Relaxed structures from a DFT study of gaseous MoCl3Br2; name: dibromotrichloromolybdenum

They can include metastable forms and fragments. An ion may have rearranged or come apart. Learned potentials proposed many of the starting structures.

The neutral form of MoCl3Br2 (2 Br, 3 Cl and 1 Mo atoms, doublet), relaxed in ωB97X-D3(BJ):
6
pbc="F F F"
Mo -0.041 0.021 -0.084
Cl 2.068 0.678 -0.622
Cl -0.973 0.49 -1.997
Cl -1.904 -0.763 0.958
Br -0.01 1.741 1.562
Br 0.86 -2.167 0.182

The cation of MoCl3Br2 (2 Br, 3 Cl and 1 Mo atoms, charge +1, singlet), relaxed in ωB97X-D3(BJ):
6
pbc="F F F"
Mo -0.014 0.034 -0.004
Cl 1.908 0.484 -1.011
Cl -0.999 0.792 -1.823
Cl -1.949 -0.928 0.489
Br 0.064 1.59 1.656
Br 0.991 -1.972 0.694

The anion of MoCl3Br2 (2 Br, 3 Cl and 1 Mo atoms, charge -1, triplet), relaxed in ωB97X-D3(BJ):
6
pbc="F F F"
Mo 0 -0.001 0.001
Cl 2.204 0.404 0.282
Cl -0.988 0.489 -1.97
Cl -1.213 -0.89 1.688
Br -0.535 2.321 0.84
Br 0.533 -2.323 -0.84
